Relaxed structures: F-43m GaP(111)B on P-3m1 AgScSe2(10-10)

4 cells of GaP(111)B on 2 of AgScSe2(10-10), with [10-1] along [1-21-3]; the film is strained by +1.1% and −1.0% in the plane and +0.1% along its normal. The learned potential PET-MAD placed the film on the substrate, for up to three pairs of terminations. DFT then relaxed up to 6 Å on each side of the interface, with the rest of the substrate held and the rest of the film rigid, and the same atoms of each slab alone.

The interface (14 Ag, 32 Ga, 32 P, 14 Sc and 28 Se atoms), relaxed in r2SCAN+rVV10:
120
Lattice="3.8851 6.591 0 -3.8851 6.591 0 0 0 61.44" pbc="T T F"
Se -1.942 8.192 6.557
Se 1.943 8.192 6.557
Sc -0.001 2.927 7.74
Sc -0.001 9.518 7.74
Ag -0.004 6.527 7.798
Ag -0.004 13.118 7.798
Se -1.944 4.685 8.652
Se 1.941 4.685 8.652
Se 0 1.694 10.036
Se 0 8.285 10.036
Ag -1.945 6.482 10.976
Ag 1.94 6.482 10.976
Sc -1.943 9.883 11.037
Sc 1.942 9.883 11.037
Se 0 4.833 12.149
Se 0 11.424 12.149
Se -1.942 8.349 13.27
Se 1.942 8.349 13.27
Ag 0 0 14.392
Sc 0 3.295 14.392
Ag 0 6.591 14.392
Sc 0 9.886 14.392
Se -1.942 4.833 15.514
Se 1.942 4.833 15.514
Se 0 1.758 16.635
Se 0 8.349 16.635
Sc -1.942 3.295 17.756
Sc 1.943 3.295 17.756
Ag -1.942 6.591 17.756
Ag 1.942 6.591 17.756
Se 0 4.833 18.878
Se 0 11.424 18.878
Se -1.942 8.349 20
Se 1.942 8.349 20
Ag 0 0 21.121
Sc 0 3.295 21.121
Ag 0 6.591 21.121
Sc 0 9.886 21.121
Se -1.942 4.833 22.243
Se 1.942 4.833 22.243
Se 0 1.758 23.364
Se 0 8.349 23.364
Ag -1.942 6.585 24.326
Sc 1.943 3.312 24.447
Sc -1.942 3.301 24.481
Ag 1.943 6.59 24.478
Se -0.023 4.844 25.614
Se 0.025 11.434 25.613
Se -1.941 8.23 26.681
Se 1.945 8.358 26.764
Sc 0.07 3.167 27.68
Sc -0.066 9.758 27.679
Ag -3.612 6.514 27.93
Ag -0.259 6.522 27.929
Se 1.945 4.998 28.503
P 0.001 1.882 30.145
Se -1.938 5.114 30.093
P 0.006 8.474 30.145
P 1.946 5.163 30.748
Ga -1.939 7.5 31.077
Ga 1.946 7.509 31.132
Ga 0.001 3.952 31.271
Ga 0.007 10.543 31.27
P -1.939 7.362 33.459
P 1.947 7.39 33.507
P -0.017 4.062 33.597
P 0.026 10.653 33.596
Ga 0.003 6.304 34.312
Ga -1.938 9.555 34.325
Ga 0.006 12.895 34.312
Ga 1.947 9.559 34.367
P 0.005 6.296 36.681
P -1.938 9.592 36.681
P 1.947 9.592 36.681
P 0.005 12.887 36.681
Ga 0.005 1.915 37.466
Ga -1.937 5.21 37.466
Ga 1.948 5.21 37.466
Ga 0.005 8.506 37.466
P 0.005 1.902 39.82
P -1.938 5.198 39.82
P 1.947 5.198 39.82
P 0.005 8.493 39.82
Ga 0.005 4.112 40.605
Ga -1.937 7.407 40.605
Ga 1.948 7.407 40.605
Ga 0.005 10.703 40.605
P 0.005 4.099 42.959
P -1.938 7.395 42.959
P 1.947 7.395 42.959
P 0.005 10.69 42.959
Ga 0.005 6.309 43.744
Ga -1.937 9.604 43.744
Ga 1.948 9.604 43.744
Ga 0.005 12.9 43.744
P 0.005 6.296 46.099
P -1.938 9.592 46.099
P 1.947 9.592 46.099
P 0.005 12.887 46.099
Ga 0.005 1.915 46.883
Ga -1.937 5.21 46.883
Ga 1.948 5.21 46.883
Ga 0.005 8.506 46.883
P -1.88 5.257 49.227
P 1.881 5.257 49.228
P 0.001 8.451 49.228
P 0.002 1.924 49.297
Ga 0.001 10.732 49.63
Ga 0.001 4.11 50.145
Ga -1.961 7.446 50.143
Ga 1.965 7.446 50.14
P -0.002 10.749 51.847
P -0.003 4.064 52.613
P -1.997 7.481 52.612
P 1.992 7.478 52.606
Ga -0.002 6.347 52.789
Ga 1.614 9.824 53.243
Ga -1.617 9.83 53.251
Ga -0.002 12.601 53.251
P -0.003 10.755 54.922

The strained slab of F-43m GaP(111)B alone (32 Ga and 32 P atoms), relaxed in r2SCAN+rVV10:
64
Lattice="3.8851 6.591 0 -3.8851 6.591 0 0 0 38.4" pbc="T T F"
P -0.048 1.795 6.884
P 1.948 5.205 6.871
P 0.06 8.385 6.884
Ga 0.432 3.808 7.871
Ga 1.949 7.341 7.89
Ga -1.936 7.797 7.871
Ga -0.42 10.399 7.871
P -0.023 4.066 10.17
P -1.936 7.302 10.175
P 1.949 7.343 10.224
P 0.036 10.657 10.169
Ga -1.935 9.551 10.949
Ga 0.023 6.267 10.97
Ga 1.949 9.54 10.968
Ga -0.009 12.858 10.97
P 0.008 6.266 13.321
P -1.934 9.561 13.321
P 1.951 9.561 13.321
P 0.008 12.857 13.321
Ga 0.009 1.884 14.106
Ga -1.934 5.18 14.106
Ga 1.951 5.18 14.106
Ga 0.009 8.475 14.106
P 0.008 1.872 16.46
P -1.934 5.167 16.46
P 1.951 5.167 16.46
P 0.008 8.463 16.46
Ga 0.009 4.081 17.245
Ga -1.934 7.377 17.245
Ga 1.951 7.377 17.245
Ga 0.009 10.672 17.245
P 0.008 4.069 19.6
P -1.934 7.364 19.6
P 1.951 7.364 19.6
P 0.008 10.66 19.6
Ga 0.009 6.278 20.384
Ga -1.934 9.574 20.384
Ga 1.951 9.574 20.384
Ga 0.009 12.869 20.384
P 0.008 6.266 22.739
P -1.934 9.561 22.739
P 1.951 9.561 22.739
P 0.008 12.857 22.739
Ga 0.009 1.884 23.523
Ga -1.934 5.18 23.523
Ga 1.951 5.18 23.523
Ga 0.009 8.475 23.523
P 0.006 1.894 25.937
P -1.877 5.226 25.868
P 1.884 5.226 25.868
P 0.004 8.42 25.868
Ga 0.005 10.702 26.27
Ga 0.005 4.079 26.785
Ga -1.958 7.415 26.783
Ga 1.968 7.415 26.78
P 0.001 10.719 28.487
P 1.996 7.447 29.246
P 0 4.033 29.253
P -1.993 7.45 29.252
Ga 0.001 6.317 29.429
Ga -1.613 9.799 29.891
Ga 1.617 9.794 29.883
Ga 0.002 12.57 29.891
P 0 10.725 31.563

The interface (14 Ag, 32 Ga, 32 P, 14 Sc and 28 Se atoms), relaxed in r2SCAN+rVV10:
120
Lattice="3.8851 6.591 0 -3.8851 6.591 0 0 0 60.48" pbc="T T F"
Se -1.942 8.192 6.907
Se 1.943 8.192 6.907
Sc -0.001 2.927 8.09
Ag -0.004 6.527 8.147
Sc -0.001 9.518 8.09
Ag -0.004 13.118 8.147
Se -1.944 4.685 9.002
Se 1.941 4.685 9.002
Se 0 1.694 10.386
Se 0 8.285 10.386
Ag -1.945 6.482 11.326
Ag 1.94 6.482 11.326
Sc -1.943 9.883 11.387
Sc 1.942 9.883 11.387
Se 0 4.833 12.499
Se 0 11.424 12.499
Se -1.942 8.349 13.62
Se 1.942 8.349 13.62
Ag 0 0 14.742
Sc 0 3.295 14.742
Ag 0 6.591 14.742
Sc 0 9.886 14.742
Se -1.942 4.833 15.863
Se 1.942 4.833 15.863
Se 0 1.758 16.985
Se 0 8.349 16.985
Sc -1.942 3.295 18.106
Sc 1.943 3.295 18.106
Ag -1.942 6.591 18.106
Ag 1.942 6.591 18.106
Se 0 4.833 19.228
Se 0 11.424 19.228
Se -1.942 8.349 20.349
Se 1.942 8.349 20.349
Ag 0 0 21.471
Sc 0 3.295 21.471
Ag 0 6.591 21.471
Sc 0 9.886 21.471
Se -1.942 4.833 22.593
Se 1.942 4.833 22.593
Se 0 1.758 23.714
Se 0 8.349 23.714
Sc -1.939 3.341 24.785
Sc 1.906 3.337 24.806
Ag -1.876 6.637 24.896
Ag 1.858 6.617 24.94
Se 0.002 11.447 25.858
Se -0.036 4.771 25.95
Se -1.791 8.598 27.167
Se 1.906 8.654 27.18
Ag -3.59 6.801 27.513
Ag 0.138 6.761 27.818
Sc 0.04 10.166 28.387
Sc 0.041 3.172 28.583
Se 1.891 4.96 28.91
Se -1.788 5.35 29.266
Ga 2.983 7.114 29.756
P 0.124 9.558 31.181
P 0.09 2.976 31.276
P -1.835 6.117 31.46
P 2.089 6.415 31.784
Ga -1.814 8.508 32.031
Ga 0.17 5.117 32.236
Ga 2.025 8.675 32.341
Ga 0.082 11.652 32.286
P -1.823 8.46 34.462
P 0.139 5.203 34.594
P 0.127 11.77 34.624
P 2.057 8.573 34.662
Ga 0.12 0.833 35.345
Ga 2.064 4.072 35.359
Ga -1.803 4.165 35.415
Ga 0.117 7.431 35.357
P 0.123 0.838 37.725
P -1.819 4.133 37.725
P 2.066 4.133 37.725
P 0.123 7.428 37.725
Ga 0.123 3.047 38.51
Ga -1.819 6.342 38.51
Ga 2.066 6.342 38.51
Ga 0.123 9.638 38.51
P 0.123 3.034 40.864
P -1.819 6.33 40.864
P 2.066 6.33 40.864
P 0.123 9.626 40.864
Ga 0.123 5.244 41.649
Ga -1.819 8.539 41.649
Ga 2.066 8.539 41.649
Ga 0.123 11.835 41.649
P 0.123 5.231 44.004
P -1.819 8.527 44.004
P 2.066 8.527 44.004
P 0.123 11.822 44.004
Ga 0.123 0.85 44.788
Ga -1.819 4.145 44.788
Ga 2.066 4.145 44.788
Ga 0.123 7.441 44.788
P 0.123 0.838 47.143
P -1.819 4.133 47.143
P 2.066 4.133 47.143
P 0.123 7.428 47.143
Ga 0.123 3.047 47.927
Ga -1.819 6.342 47.927
Ga 2.066 6.342 47.927
Ga 0.123 9.638 47.927
P 0.117 3.062 50.272
P -1.821 6.343 50.273
P 2.063 6.358 50.283
P 0.126 9.653 50.271
Ga -1.82 8.562 51.008
Ga 0.116 5.266 51.094
Ga 2.064 8.578 51.094
Ga 0.127 11.857 51.093
P -1.823 8.574 53.421
P -0.078 5.157 53.488
P 2.059 8.84 53.485
P 0.311 11.752 53.487
Ga -0.025 0.829 53.591
Ga 2.061 4.348 53.587
Ga 0.262 7.416 53.589

The strained slab of F-43m GaP(111)B alone (32 Ga and 32 P atoms), relaxed in r2SCAN+rVV10:
64
Lattice="3.8851 6.591 0 -3.8851 6.591 0 0 0 38.4" pbc="T T F"
Ga 0.116 7.394 7.554
P 0.118 2.995 8.495
P -1.71 6.356 8.719
P 1.945 6.356 8.716
P 0.118 9.474 8.736
Ga 0.118 11.81 9.14
Ga 0.118 5.048 9.577
Ga -1.96 8.579 9.572
Ga 2.195 8.578 9.571
P 0.12 11.81 11.652
P 0.12 5.207 11.902
P -1.827 8.513 11.899
P 2.067 8.513 11.899
Ga 0.12 0.805 12.613
Ga -1.852 4.147 12.611
Ga 2.092 4.148 12.611
Ga 0.12 7.426 12.626
P 0.122 0.842 14.973
P -1.82 4.137 14.973
P 2.065 4.137 14.973
P 0.122 7.433 14.973
Ga 0.123 3.051 15.758
Ga -1.82 6.346 15.758
Ga 2.065 6.346 15.758
Ga 0.123 9.642 15.758
P 0.122 3.039 18.113
P -1.82 6.334 18.113
P 2.065 6.334 18.113
P 0.122 9.63 18.113
Ga 0.123 5.248 18.897
Ga -1.82 8.543 18.897
Ga 2.065 8.543 18.897
Ga 0.123 11.839 18.897
P 0.122 5.236 21.252
P -1.82 8.531 21.252
P 2.065 8.531 21.252
P 0.122 11.827 21.252
Ga 0.123 0.854 22.036
Ga -1.82 4.149 22.036
Ga 2.065 4.149 22.036
Ga 0.123 7.445 22.036
P 0.122 0.842 24.391
P -1.82 4.137 24.391
P 2.065 4.137 24.391
P 0.122 7.433 24.391
Ga 0.123 3.051 25.176
Ga -1.82 6.346 25.176
Ga 2.065 6.346 25.176
Ga 0.123 9.642 25.176
P 0.116 3.067 27.52
P -1.822 6.348 27.521
P 2.063 6.362 27.531
P 0.126 9.658 27.519
Ga 0.115 5.27 28.342
Ga -1.821 8.567 28.256
Ga 2.063 8.582 28.343
Ga 0.126 11.861 28.341
P -0.079 5.161 30.737
P -1.824 8.578 30.669
P 2.059 8.845 30.733
P 0.311 11.756 30.735
Ga -0.025 0.833 30.839
Ga 2.06 4.352 30.835
Ga 0.262 7.42 30.837
